Relaxed point defects in SnS2 (P63mc)

Each is one defect in a periodic cell, named by the atoms that it adds and removes. Nearby atoms may have rearranged, and its site needn't be the most stable one. Unless it was free, the lattice is the bulk crystal's, which may come from another functional.

Mn in place of one Sn atom (MnS36Sn17, charge -1, atomic moments summing to 2.1 μB), relaxed in r2SCAN+rVV10:
54
Lattice="10.9826 0 0 5.4913 9.5112 0 0 0 11.9437" pbc="T T T"
Sn 7.344 2.108 0.017
Sn 5.494 5.285 0.002
Sn 10.967 8.448 0.001
Sn 7.295 8.497 0.012
Sn 14.644 8.488 0.026
S 12.665 3.091 1.347
S 10.977 0.165 1.391
S 9.29 3.088 1.377
S 5.487 3.175 1.465
S 3.661 6.342 1.461
S 7.329 6.347 1.455
S 10.971 6.337 1.459
S 9.149 9.501 1.472
S 12.772 9.493 1.488
S 3.677 2.121 4.499
S 7.34 2.121 4.502
S 10.996 2.125 4.503
S 5.503 5.289 4.504
S 9.173 5.288 4.503
S 12.827 5.293 4.5
S 7.337 8.465 4.501
S 10.996 8.456 4.507
S 14.66 8.461 4.497
Sn 1.834 1.063 5.967
Sn 5.5 1.058 5.966
Sn 9.164 1.057 5.967
Sn 3.664 4.229 5.966
Sn 7.332 4.232 5.966
Sn 10.994 4.226 5.973
Sn 5.499 7.404 5.965
Sn 9.157 7.397 5.971
Sn 12.823 7.4 5.971
S 3.656 0.001 7.433
S 1.835 3.166 7.443
S 5.491 3.167 7.429
S 9.149 3.165 7.434
S 3.662 6.339 7.434
S 7.318 6.342 7.436
S 10.984 6.333 7.438
S 5.493 9.508 7.438
S 12.817 9.51 7.437
S 5.477 1.051 10.488
S 3.683 4.245 10.462
S 7.316 4.236 10.477
S 5.49 7.398 10.495
S 9.133 7.387 10.492
S 12.799 7.389 10.49
S 1.678 1.135 10.573
S 9.281 1.131 10.607
S 10.974 4.058 10.557
Sn 3.62 2.12 11.935
Mn 10.975 2.112 11.942
Sn 9.169 5.239 11.939
Sn 12.795 5.244 11.927

Mn in place of one Sn atom (MnS36Sn17, charge -3, atomic moments summing to 2 μB), loosely relaxed in r2SCAN+rVV10:
54
Lattice="10.9826 0 0 5.4913 9.5112 0 0 0 11.9437" pbc="T T T"
Sn 7.348 2.095 0.01
Sn 10.973 8.443 0.023
Sn 14.652 8.467 0.015
S 10.974 0.169 1.349
S 9.3 3.07 1.355
S 12.649 3.064 1.352
S 7.294 6.32 1.445
S 5.479 3.162 1.462
S 3.653 6.313 1.463
S 10.969 6.356 1.479
S 9.157 9.484 1.483
S 12.787 9.491 1.501
S 3.656 2.117 4.486
S 10.999 2.136 4.501
S 7.37 2.151 4.494
S 5.539 5.311 4.491
S 9.177 5.3 4.504
S 12.804 5.284 4.49
S 7.34 8.478 4.508
S 10.976 8.456 4.495
S 14.696 8.488 4.489
Sn 1.84 1.087 5.974
Sn 5.505 1.077 5.973
Sn 9.171 1.077 5.967
Sn 3.67 4.245 5.97
Sn 7.338 4.25 5.969
Sn 10.997 4.244 5.982
Sn 5.505 7.412 5.966
Sn 9.165 7.416 5.98
Sn 12.828 7.417 5.972
S 0.009 0.014 7.437
S 5.526 3.213 7.448
S 9.153 3.189 7.444
S 7.328 6.363 7.444
S 3.632 0.015 7.451
S 7.367 0.044 7.453
S 12.795 3.185 7.463
S 10.967 6.346 7.459
S 3.695 6.381 7.451
S 3.661 4.205 10.444
S 5.477 1.027 10.488
S 7.282 4.211 10.457
S 5.469 7.342 10.458
S 9.157 7.378 10.482
S 12.793 7.373 10.497
S 1.664 1.12 10.585
S 9.282 1.117 10.599
S 10.971 4.025 10.586
Sn 3.608 2.096 11.941
Mn 10.97 2.096 11.936
Sn 9.16 5.228 11.935
Sn 12.782 5.225 11.941
Sn 5.47 5.259 11.92
Sn 7.288 8.469 11.935

Mn in place of one Sn atom (MnS36Sn17, charge -2, atomic moments summing to 1.5 μB), relaxed in r2SCAN+rVV10:
54
Lattice="10.9826 0 0 5.4913 9.5112 0 0 0 11.9437" pbc="T T T"
Sn 7.352 2.102 0.022
Sn 9.165 5.241 0.004
Sn 12.79 5.24 0
Sn 7.29 8.484 0.001
Sn 10.954 8.45 0.017
Sn 14.651 8.489 0.025
S 10.979 0.177 1.376
S 9.293 3.09 1.384
S 12.662 3.079 1.355
S 5.493 3.176 1.466
S 7.312 6.343 1.461
S 14.639 6.338 1.463
S 10.968 6.354 1.477
S 9.138 9.508 1.483
S 12.767 9.492 1.493
S 3.669 2.115 4.497
S 7.362 2.139 4.504
S 11.006 2.131 4.506
S 5.533 5.304 4.501
S 9.182 5.294 4.509
S 12.817 5.286 4.499
S 7.347 8.473 4.509
S 10.991 8.458 4.505
S 14.686 8.478 4.499
Sn 1.842 1.076 5.976
Sn 5.508 1.072 5.975
Sn 9.174 1.07 5.974
Sn 3.675 4.24 5.972
Sn 7.34 4.241 5.975
Sn 10.999 4.236 5.982
Sn 5.508 7.409 5.972
Sn 9.167 7.408 5.98
Sn 12.831 7.41 5.975
S 0.013 0.007 7.444
S 3.647 0.01 7.447
S 7.351 0.026 7.449
S 5.516 3.194 7.448
S 9.158 3.181 7.447
S 3.684 6.369 7.448
S 7.332 6.354 7.446
S 12.807 3.177 7.456
S 10.977 6.34 7.453
S 5.484 1.042 10.494
S 3.679 4.228 10.461
S 7.306 4.22 10.48
S 5.479 7.374 10.477
S 9.139 7.379 10.484
S 12.796 7.39 10.511
S 1.679 1.13 10.576
S 9.281 1.134 10.602
S 10.974 4.048 10.576
Sn 3.62 2.115 11.941
Mn 10.969 2.108 11.942
Sn 5.487 5.282 11.938

Mn in place of one Sn atom (MnS36Sn17, atomic moments summing to 3 μB), loosely relaxed in r2SCAN+rVV10:
54
Lattice="10.9826 0 0 5.4913 9.5112 0 0 0 11.9437" pbc="T T T"
Sn 3.635 2.113 0
Sn 7.345 2.112 0
Sn 5.499 5.289 0.018
Sn 7.307 8.483 -0.001
Sn 14.65 8.476 0.002
S 7.314 0.001 1.449
S 10.979 0.151 1.393
S 9.278 3.097 1.391
S 12.707 3.11 1.394
S 10.987 6.345 1.447
S 3.669 0.006 1.455
S 5.497 3.176 1.465
S 3.666 6.35 1.466
S 7.341 6.358 1.462
S 3.668 2.122 4.504
S 7.333 2.12 4.501
S 10.997 2.122 4.51
S 5.507 5.292 4.506
S 9.159 5.291 4.512
S 12.823 5.286 4.515
S 7.33 8.463 4.504
S 10.993 8.465 4.516
S 14.657 8.468 4.515
Sn 1.831 1.058 5.971
Sn 5.493 1.064 5.973
Sn 9.156 1.068 5.974
Sn 3.669 4.226 5.971
Sn 7.322 4.222 5.973
Sn 10.979 4.222 5.977
Sn 5.496 7.397 5.972
Sn 9.152 7.4 5.977
Sn 12.814 7.398 5.978
S 3.651 0 7.442
S 1.828 3.166 7.434
S 5.484 3.164 7.443
S 9.139 3.168 7.448
S 7.318 6.331 7.437
S 10.972 6.326 7.443
S 14.637 6.335 7.435
S 12.811 9.51 7.438
S 16.463 9.504 7.435
S 1.704 1.129 10.547
S 5.482 1.054 10.473
S 10.983 4.077 10.543
S 3.664 4.222 10.494
S 7.311 4.216 10.486
S 5.483 7.394 10.493
S 9.131 7.381 10.477
S 12.807 7.383 10.474
S 9.257 1.116 10.551
Mn 10.983 2.112 11.935
Sn 9.164 5.254 11.937
Sn 12.802 5.259 11.939
Sn 10.974 8.45 11.916

Mn in place of one Sn atom (MnS36Sn17, charge +2, atomic moments summing to 3 μB), relaxed in r2SCAN+rVV10:
54
Lattice="10.9826 0 0 5.4913 9.5112 0 0 0 11.9437" pbc="T T T"
Sn 7.297 2.039 0.014
Sn 5.445 5.246 0.028
Sn 3.783 2.134 0.082
S 12.62 2.904 1.114
S 10.939 0.095 1.185
S 9.27 3.01 1.312
S 9.017 9.453 1.292
S 10.94 6.247 1.37
S 7.297 6.335 1.421
S 14.544 6.254 1.418
S 12.743 9.413 1.416
S 5.496 3.144 1.551
S 7.322 2.232 4.433
S 5.556 5.253 4.428
S 12.856 5.34 4.54
S 3.616 2.127 4.635
S 9.23 5.368 4.571
S 11.019 8.53 4.551
S 14.768 8.567 4.557
S 11.126 2.079 4.769
S 7.318 8.659 4.79
Sn 5.552 7.257 5.836
Sn 9.054 1.237 5.856
Sn 5.536 1.133 5.99
Sn 3.704 4.284 5.985
Sn 7.398 4.301 6.008
Sn 12.864 7.461 5.976
Sn 11.038 4.308 6.069
Sn 9.215 7.461 6.08
Sn 1.961 1.19 6.419
S 7.465 0.08 7.426
S 5.554 3.246 7.434
S 3.765 6.467 7.422
S 9.177 3.199 7.481
S 7.319 6.396 7.475
S 11.057 6.415 7.508
S 3.887 0.03 7.591
S 12.915 3.426 7.602
S 0.473 0.259 8.358
S 1.386 0.966 10.049
S 10.872 4.049 10.418
S 5.364 7.241 10.4
S 9.086 7.31 10.373
S 12.748 7.328 10.394
S 5.422 1.023 10.461
S 9.072 1.047 10.457
S 3.655 4.122 10.458
S 7.23 4.147 10.498
Mn 10.807 2.043 11.701
Sn 12.733 5.174 11.816
Sn 7.208 8.337 11.767
Sn 9.097 5.199 11.879
Sn 10.912 8.362 11.855
Sn 14.572 8.373 11.882

Mn in place of one Sn atom (MnS36Sn17, charge +4, atomic moments summing to 3 μB), relaxed in r2SCAN+rVV10:
54
Lattice="10.9826 0 0 5.4913 9.5112 0 0 0 11.9437" pbc="T T T"
Sn 5.441 5.11 0.017
Sn 7.271 1.889 0.076
Sn 3.791 2.001 0.148
Sn 8.95 5.131 0.218
Sn 7.256 8.108 0.188
S 1.642 2.81 1.14
S 10.997 6.006 1.324
S 16.454 9.495 1.274
S 9.266 2.901 1.383
S 9.082 9.333 1.422
S 3.597 6.119 1.452
S 12.739 9.248 1.472
S 5.502 3.039 1.582
S 7.225 6.14 1.676
S 7.311 2.332 4.392
S 5.556 5.356 4.38
S 3.657 2.238 4.538
S 9.207 5.491 4.513
S 12.844 5.484 4.474
S 10.999 8.628 4.542
S 14.748 8.669 4.511
S 11.114 2.191 4.69
S 7.31 8.752 4.725
Sn 9.042 1.334 5.795
Sn 5.538 7.365 5.778
Sn 3.715 4.41 5.882
Sn 5.533 1.236 5.967
Sn 7.4 4.406 5.967
Sn 11.021 4.439 5.969
Sn 12.857 7.568 5.961
Sn 9.2 7.568 6.06
Sn 1.985 1.326 6.246
S 7.452 0.189 7.396
S 9.184 3.304 7.408
S 5.545 3.366 7.373
S 7.304 6.517 7.432
S 14.759 6.579 7.384
S 12.932 3.552 7.454
S 11.038 6.509 7.471
S 3.805 0.168 7.55
S 0.351 0.576 8.353
S 1.144 1.688 9.813
S 11.098 3.479 10.161
S 3.727 3.985 10.435
S 12.757 7.154 10.401
S 5.4 0.898 10.499
S 9.051 0.882 10.549
S 5.497 7.233 10.51
S 9.04 7.18 10.532
S 7.336 4.048 10.566
Mn 10.756 1.875 11.841
Sn 12.874 5.042 11.824
Sn 10.943 8.229 11.876
Sn 14.568 8.234 11.921

In in place of one Sn atom (InS36Sn17, charge -1), relaxed in r2SCAN+rVV10:
54
Lattice="10.9826 0 0 5.4913 9.5112 0 0 0 11.9437" pbc="T T T"
Sn 3.636 2.114 0.004
Sn 7.343 2.116 0.003
In 10.98 2.115 0.002
Sn 9.16 5.264 0.002
Sn 12.798 5.267 0.006
Sn 7.308 8.472 0.005
Sn 10.981 8.455 0.026
Sn 14.653 8.471 0
S 5.497 3.178 1.447
S 3.667 6.349 1.447
S 7.325 6.346 1.446
S 3.668 0.006 1.485
S 7.326 0.007 1.483
S 1.878 3.203 1.479
S 9.113 3.203 1.477
S 10.986 6.351 1.486
S 5.494 9.466 1.474
S 3.672 2.119 4.505
S 7.333 2.12 4.503
S 10.992 2.118 4.507
S 5.503 5.29 4.502
S 9.161 5.288 4.504
S 12.824 5.29 4.506
S 7.33 8.46 4.504
S 10.993 8.46 4.498
S 14.655 8.46 4.505
Sn 1.834 1.057 5.97
Sn 5.496 1.056 5.964
Sn 9.152 1.056 5.972
Sn 3.665 4.228 5.968
Sn 7.324 4.227 5.968
Sn 10.985 4.228 5.971
Sn 5.494 7.397 5.969
Sn 9.156 7.399 5.963
Sn 12.815 7.4 5.965
S 1.827 3.165 7.435
S 5.486 3.164 7.434
S 9.147 3.165 7.436
S 7.318 6.336 7.432
S 10.978 6.34 7.43
S 14.637 6.336 7.433
S 9.152 9.504 7.43
S 12.804 9.504 7.434
S 16.469 9.506 7.436
S 1.864 1.025 10.476
S 9.101 1.025 10.473
S 5.482 1.05 10.506
S 3.654 4.222 10.468
S 7.309 4.222 10.464
S 10.975 4.272 10.476
S 5.483 7.385 10.464
S 9.147 7.391 10.507
S 12.802 7.389 10.503
Sn 5.489 5.284 11.925

In in place of one Sn atom (InS36Sn17, charge +1), relaxed in r2SCAN+rVV10:
54
Lattice="10.9826 0 0 5.4913 9.5112 0 0 0 11.9437" pbc="T T T"
Sn 7.28 2.063 0.038
Sn 5.487 5.285 0.037
Sn 14.573 8.442 0.038
Sn 8.989 5.284 0.261
Sn 7.24 8.312 0.267
In 10.88 2.055 0.409
S 3.566 0.082 1.355
S 5.442 3.142 1.439
S 11 6.229 1.352
S 14.59 6.317 1.438
S 1.91 3.23 1.498
S 12.684 9.443 1.478
S 9.007 3.2 1.635
S 5.44 9.371 1.634
S 7.244 6.293 1.693
S 3.702 2.109 4.476
S 7.343 2.116 4.499
S 11.01 2.131 4.477
S 5.525 5.307 4.477
S 9.172 5.319 4.501
S 12.823 5.328 4.471
S 7.356 8.453 4.503
S 10.987 8.451 4.518
S 14.653 8.473 4.496
Sn 1.852 1.061 5.933
Sn 11 4.244 5.932
Sn 3.688 4.251 5.899
Sn 5.503 1.06 5.969
Sn 9.174 1.065 5.958
Sn 7.344 4.233 5.956
Sn 5.501 7.415 5.958
Sn 9.164 7.405 6.003
Sn 12.828 7.404 5.975
S 1.873 3.192 7.344
S 0.016 0.013 7.423
S 3.654 0.014 7.446
S 7.333 0.005 7.427
S 5.5 3.185 7.401
S 9.173 3.171 7.418
S 3.681 6.341 7.415
S 7.311 6.337 7.429
S 10.992 6.326 7.446
S 1.572 1.812 10.231
S 11.5 3.619 10.228
S 5.419 1.056 10.436
S 3.845 4.333 10.382
S 12.773 7.335 10.429
S 9.128 1.038 10.62
S 7.415 4.232 10.556
S 9.027 7.324 10.577
S 5.549 7.478 10.56
Sn 3.622 2.219 11.84
Sn 12.88 5.205 11.832
Sn 10.931 8.427 11.851

In in place of one Sn atom (InS36Sn17, charge +3), loosely relaxed in r2SCAN+rVV10:
54
Lattice="10.9826 0 0 5.4913 9.5112 0 0 0 11.9437" pbc="T T T"
Sn 7.359 2.044 0.048
Sn 3.864 2.154 0.014
Sn 14.666 8.392 0.034
Sn 9.047 5.238 0.23
Sn 7.307 8.213 0.255
In 10.826 2.002 0.438
S 1.901 3.073 1.261
S 3.638 0.008 1.359
S 3.655 6.218 1.402
S 11.067 6.182 1.361
S 5.529 3.132 1.518
S 12.79 9.427 1.462
S 5.519 9.31 1.618
S 9.043 3.179 1.666
S 7.286 6.226 1.68
S 7.307 2.11 4.522
S 5.544 5.333 4.451
S 9.178 5.318 4.512
S 7.345 8.449 4.503
S 14.636 8.448 4.532
S 10.978 8.466 4.549
S 10.983 2.127 4.563
S 3.611 2.17 4.601
S 12.822 5.218 4.622
Sn 3.829 4.335 5.914
Sn 1.802 0.986 5.951
Sn 9.122 1.046 5.993
Sn 5.482 1.06 6.016
Sn 7.344 4.235 5.956
Sn 10.898 4.252 6.001
Sn 5.499 7.42 5.98
Sn 9.152 7.418 6.018
Sn 12.808 7.4 6.022
S 5.496 3.208 7.438
S 7.306 6.334 7.433
S 3.61 0.035 7.482
S 9.113 3.168 7.459
S 3.687 6.331 7.463
S 10.964 6.352 7.473
S 12.794 9.509 7.478
S 16.47 9.507 7.457
S 12.756 3.19 7.573
S 11.881 2.543 9.337
S 11.129 4.225 10.21
S 5.505 0.998 10.441
S 3.805 4.141 10.364
S 12.892 7.399 10.402
S 7.424 4.178 10.545
S 5.593 7.404 10.529
S 9.279 1.051 10.604
S 9.1 7.284 10.573
Sn 12.917 5.227 11.752
Sn 5.526 5.223 11.93
Sn 11.019 8.359 11.873

In in place of one Sn atom (InS36Sn17, atomic moments summing to 0.7 μB), relaxed in r2SCAN+rVV10:
54
Lattice="10.9826 0 0 5.4913 9.5112 0 0 0 11.9437" pbc="T T T"
Sn 7.331 2.128 0.032
In 10.971 2.114 0.001
Sn 10.979 8.444 0.021
Sn 14.656 8.45 0.031
Sn 7.314 8.457 0.005
S 3.668 0.014 1.468
S 7.319 0.005 1.477
S 1.866 3.203 1.471
S 5.462 3.177 1.464
S 9.11 3.208 1.489
S 3.651 6.32 1.46
S 7.321 6.339 1.458
S 10.986 6.343 1.482
S 5.498 9.477 1.477
S 3.666 2.127 4.503
S 7.336 2.123 4.515
S 10.995 2.127 4.502
S 5.502 5.292 4.504
S 9.17 5.293 4.509
S 12.819 5.289 4.495
S 7.331 8.462 4.509
S 11.002 8.456 4.507
S 14.652 8.461 4.504
Sn 1.831 1.061 5.97
Sn 5.492 1.057 5.964
Sn 9.166 1.059 5.97
Sn 3.659 4.237 5.964
Sn 7.329 4.238 5.972
Sn 10.991 4.23 5.974
Sn 5.493 7.399 5.97
Sn 9.158 7.399 5.969
Sn 12.822 7.391 5.969
S 1.832 3.165 7.438
S 5.483 3.169 7.422
S 9.152 3.168 7.434
S 3.66 6.338 7.441
S 7.318 6.345 7.438
S 10.984 6.341 7.438
S 5.492 9.504 7.44
S 9.149 9.508 7.431
S 12.813 9.508 7.426
S 1.858 1.018 10.472
S 5.515 1.041 10.492
S 9.103 1.018 10.475
S 3.651 4.223 10.467
S 7.308 4.214 10.474
S 10.971 4.26 10.466
S 5.477 7.383 10.472
S 9.147 7.388 10.489
S 12.817 7.411 10.486
Sn 3.646 2.105 11.916
Sn 5.488 5.282 11.928
Sn 9.152 5.27 11.941
Sn 12.791 5.286 11.917

In in place of one Sn atom (InS36Sn17, charge +2, atomic moments summing to 0.6 μB), loosely relaxed in r2SCAN+rVV10:
54
Lattice="10.9826 0 0 5.4913 9.5112 0 0 0 11.9437" pbc="T T T"
Sn 3.827 2.148 0.04
Sn 7.355 2.051 0.042
Sn 14.65 8.377 0.031
Sn 9.109 5.188 0.098
Sn 7.32 8.189 0.236
In 10.823 1.975 0.433
S 1.877 3.075 1.319
S 3.624 0 1.394
S 3.666 6.22 1.429
S 11.058 6.25 1.425
S 5.516 3.122 1.52
S 12.788 9.435 1.461
S 9.039 3.155 1.649
S 7.335 6.169 1.611
S 5.527 9.281 1.604
S 7.316 2.122 4.527
S 10.99 2.137 4.542
S 5.54 5.324 4.47
S 9.177 5.317 4.521
S 7.351 8.445 4.497
S 10.984 8.466 4.546
S 14.647 8.462 4.53
S 3.644 2.153 4.556
S 12.818 5.242 4.588
Sn 1.823 1.005 5.929
Sn 3.795 4.312 5.924
Sn 5.49 1.067 6.011
Sn 9.138 1.062 5.99
Sn 7.347 4.241 5.975
Sn 10.923 4.255 5.992
Sn 5.507 7.42 5.979
Sn 9.157 7.42 6.018
Sn 12.814 7.406 6.014
S 0.013 0.009 7.439
S 5.5 3.213 7.443
S 7.316 6.344 7.445
S 3.62 0.04 7.471
S 7.318 0.007 7.47
S 9.143 3.178 7.463
S 12.813 3.178 7.519
S 3.691 6.35 7.452
S 10.972 6.348 7.473
S 11.98 2.588 9.41
S 11.093 4.217 10.274
S 3.74 4.154 10.411
S 12.87 7.378 10.425
S 5.485 0.994 10.471
S 7.329 4.148 10.495
S 5.573 7.394 10.525
S 9.071 7.371 10.522
S 9.258 1.022 10.6
Sn 12.866 5.242 11.841
Sn 5.516 5.212 11.925
Sn 10.995 8.355 11.894

Fe in place of one Sn atom (FeS36Sn17, charge -2), loosely relaxed in r2SCAN+rVV10:
54
Lattice="10.9826 0 0 5.4913 9.5112 0 0 0 11.9437" pbc="T T T"
Sn 3.597 2.112 0
Sn 7.369 2.11 0.012
Fe 10.983 2.108 0.01
Sn 9.179 5.233 0.004
Sn 12.782 5.229 0.003
Sn 7.284 8.512 0.009
Sn 14.672 8.509 0.02
Sn 10.977 8.455 0.051
S 9.322 3.073 1.342
S 12.644 3.074 1.345
S 10.983 0.204 1.358
S 3.678 6.339 1.447
S 7.31 6.345 1.445
S 5.485 3.183 1.453
S 10.987 6.363 1.505
S 9.168 9.51 1.508
S 12.795 9.508 1.514
S 3.672 2.126 4.485
S 7.334 2.126 4.492
S 10.999 2.122 4.499
S 5.503 5.286 4.496
S 9.168 5.292 4.489
S 12.824 5.285 4.482
S 7.332 8.463 4.486
S 10.994 8.453 4.505
S 14.663 8.463 4.492
Sn 1.839 1.057 5.96
Sn 5.493 1.061 5.96
Sn 9.157 1.061 5.963
Sn 3.658 4.23 5.963
Sn 7.331 4.233 5.964
Sn 10.988 4.231 5.963
Sn 5.5 7.399 5.963
Sn 9.146 7.397 5.967
Sn 12.824 7.391 5.963
S 5.486 3.169 7.429
S 9.15 3.167 7.437
S 12.804 3.161 7.436
S 3.661 6.339 7.44
S 7.316 6.337 7.445
S 10.974 6.335 7.435
S 5.489 9.508 7.432
S 9.146 9.507 7.438
S 12.81 9.506 7.432
S 3.669 4.23 10.446
S 7.304 4.223 10.449
S 5.477 1.037 10.505
S 5.48 7.37 10.459
S 9.151 7.405 10.512
S 12.799 7.399 10.516
S 1.652 1.152 10.606
S 9.312 1.152 10.623
S 10.977 4.02 10.616
Sn 5.493 5.277 11.906

Fe in place of one Sn atom (FeS36Sn17, atomic moments summing to 2 μB), loosely relaxed in r2SCAN+rVV10:
54
Lattice="10.9826 0 0 5.4913 9.5112 0 0 0 11.9437" pbc="T T T"
Sn 7.342 2.113 0.002
Sn 5.494 5.29 0.015
Sn 7.299 8.481 0.011
Sn 14.653 8.477 0.012
S 12.659 3.085 1.328
S 3.661 0.002 1.447
S 10.974 0.198 1.37
S 9.312 3.07 1.355
S 10.981 6.335 1.442
S 5.495 3.175 1.466
S 7.332 6.348 1.468
S 14.643 6.349 1.467
S 12.791 9.503 1.45
S 3.668 2.121 4.503
S 7.334 2.116 4.516
S 10.998 2.126 4.515
S 5.501 5.289 4.521
S 9.169 5.29 4.512
S 12.82 5.288 4.509
S 7.336 8.463 4.512
S 10.994 8.457 4.518
S 14.651 8.462 4.514
Sn 1.832 1.061 5.976
Sn 5.488 1.058 5.976
Sn 9.165 1.061 5.977
Sn 3.657 4.224 5.974
Sn 7.333 4.228 5.976
Sn 10.986 4.226 5.984
Sn 5.496 7.405 5.975
Sn 9.155 7.395 5.983
Sn 12.815 7.392 5.982
S 1.826 3.164 7.449
S 5.489 3.168 7.434
S 9.148 3.163 7.448
S 3.661 6.334 7.438
S 7.315 6.337 7.442
S 5.49 9.507 7.446
S 9.139 9.507 7.446
S 12.813 9.509 7.436
S 10.976 6.327 7.455
S 5.483 1.053 10.47
S 3.675 4.235 10.474
S 7.316 4.229 10.486
S 5.489 7.398 10.493
S 9.128 7.386 10.474
S 12.811 7.39 10.471
S 9.296 1.14 10.601
S 1.666 1.16 10.571
S 10.989 4.027 10.557
Sn 3.637 2.121 11.931
Fe 10.987 2.119 11.897
Sn 9.161 5.254 11.941
Sn 12.806 5.261 11.926
Sn 10.969 8.444 11.914

Fe in place of one Sn atom (FeS36Sn17, charge +2, atomic moments summing to 2 μB), loosely relaxed in r2SCAN+rVV10:
54
Lattice="10.9826 0 0 5.4913 9.5112 0 0 0 11.9437" pbc="T T T"
Sn 5.478 5.282 0.056
S 12.682 3.107 1.295
S 7.39 6.383 1.346
S 10.875 6.271 1.367
S 9.048 9.458 1.352
S 5.531 3.142 1.475
S 14.624 6.395 1.475
S 12.654 9.423 1.495
S 10.512 0.673 1.635
S 9.502 2.419 1.633
S 3.684 2.133 4.533
S 7.379 2.127 4.524
S 5.528 5.306 4.522
S 9.196 5.294 4.543
S 12.837 5.3 4.541
S 7.346 8.488 4.535
S 11.008 8.466 4.532
S 14.684 8.502 4.529
S 11.04 2.154 4.59
Sn 1.861 1.073 6.03
Sn 5.518 1.075 5.976
Sn 9.186 1.08 6.028
Sn 3.689 4.245 5.991
Sn 7.351 4.24 5.984
Sn 11.011 4.246 6.041
Sn 5.52 7.415 5.984
Sn 9.167 7.41 5.991
Sn 12.843 7.412 5.986
S 5.516 3.179 7.446
S 3.684 6.358 7.449
S 3.687 0.011 7.461
S 7.334 0.006 7.451
S 1.868 3.187 7.492
S 9.155 3.187 7.482
S 7.333 6.344 7.457
S 11 6.357 7.47
S 5.509 9.505 7.475
S 9.2 7.43 10.19
S 5.458 1.042 10.441
S 12.798 7.372 10.423
S 7.353 4.151 10.535
S 3.701 4.26 10.453
S 5.436 7.451 10.527
S 1.623 1.131 10.571
S 9.262 1.115 10.572
S 10.941 4.015 10.558
Sn 9.168 5.428 11.652
Sn 7.444 8.393 11.653
Sn 7.286 1.996 11.932
Sn 3.644 2.143 11.918
Fe 11.022 2.139 11.857
Sn 12.815 5.267 11.908
Sn 10.965 8.43 11.872
Sn 14.525 8.479 11.931

Fe in place of one Sn atom (FeS36Sn17, charge +4, atomic moments summing to 2 μB), loosely relaxed in r2SCAN+rVV10:
54
Lattice="10.9826 0 0 5.4913 9.5112 0 0 0 11.9437" pbc="T T T"
Sn 5.423 5.211 0.055
S 12.378 2.882 0.595
S 10.856 0.191 1.036
S 9.272 2.926 1.023
S 10.859 6.115 1.222
S 8.944 9.464 1.251
S 7.303 6.271 1.403
S 12.648 9.386 1.373
S 5.406 3.073 1.502
S 14.548 6.274 1.497
S 5.575 5.378 4.442
S 3.769 2.193 4.61
S 12.9 5.4 4.618
S 11.149 8.577 4.632
S 9.322 5.312 4.731
S 7.404 8.616 4.734
S 7.644 2.208 4.813
S 14.863 8.728 4.824
S 11.056 2.195 4.955
Sn 7.307 4.416 5.944
Sn 3.759 4.322 6.012
Sn 5.62 7.342 5.978
Sn 5.63 1.166 6.086
Sn 9.3 7.503 6.099
Sn 12.957 7.508 6.103
Sn 2.052 1.201 6.221
Sn 11.198 4.397 6.242
Sn 9.306 1.173 6.463
S 5.63 3.305 7.486
S 3.821 6.427 7.51
S 7.4 6.403 7.516
S 3.845 0.075 7.592
S 2.07 3.33 7.635
S 11.122 6.516 7.608
S 7.412 0.085 7.67
S 0.341 0.154 8.095
S 9.455 3.446 8.115
S 1.171 0.923 9.84
S 10.549 3.744 9.858
S 8.936 0.903 10.343
S 9.015 7.315 10.328
S 5.334 0.985 10.38
S 7.096 4.143 10.412
S 3.662 4.199 10.424
S 5.355 7.219 10.433
S 12.712 7.262 10.371
Fe 10.676 1.895 11.333
Sn 8.979 5.153 11.728
Sn 7.159 8.295 11.811
Sn 10.842 8.333 11.818
Sn 7.197 2 11.865
Sn 3.711 2.115 11.897
Sn 12.874 5.285 11.886
Sn 14.51 8.358 11.866

Fe in place of one Sn atom (FeS36Sn17, charge -1, atomic moments summing to 1.1 μB), loosely relaxed in r2SCAN+rVV10:
54
Lattice="10.9826 0 0 5.4913 9.5112 0 0 0 11.9437" pbc="T T T"
Sn 3.609 2.104 0.003
Sn 7.364 2.116 0.01
Fe 10.978 2.111 0.001
Sn 9.169 5.241 0.002
Sn 12.786 5.245 0.002
Sn 10.965 8.448 0.017
Sn 7.288 8.491 0.008
Sn 14.673 8.486 0.014
S 10.98 0.197 1.346
S 9.314 3.074 1.342
S 12.657 3.08 1.339
S 5.485 3.179 1.438
S 7.332 6.35 1.456
S 14.64 6.341 1.456
S 10.978 6.356 1.479
S 9.156 9.5 1.485
S 12.797 9.499 1.47
S 3.673 2.121 4.495
S 7.336 2.121 4.498
S 10.993 2.12 4.499
S 5.504 5.291 4.501
S 9.163 5.288 4.502
S 12.827 5.289 4.503
S 7.331 8.461 4.5
S 10.994 8.461 4.5
S 14.659 8.463 4.499
Sn 1.835 1.061 5.963
Sn 5.498 1.06 5.964
Sn 9.158 1.06 5.966
Sn 3.667 4.226 5.965
Sn 7.326 4.227 5.967
Sn 10.988 4.226 5.968
Sn 5.496 7.401 5.966
Sn 9.158 7.399 5.967
Sn 12.819 7.402 5.966
S 3.657 0.001 7.431
S 1.83 3.167 7.434
S 5.489 3.164 7.434
S 9.148 3.166 7.435
S 7.322 6.339 7.431
S 10.983 6.332 7.434
S 14.638 6.337 7.431
S 5.491 9.509 7.432
S 12.814 9.51 7.434
S 5.487 1.056 10.509
S 3.675 4.229 10.485
S 7.297 4.231 10.474
S 5.487 7.383 10.465
S 9.132 7.388 10.502
S 12.808 7.398 10.511
S 1.661 1.145 10.614
S 9.298 1.139 10.621
S 10.979 4.033 10.615
Sn 5.496 5.301 11.935
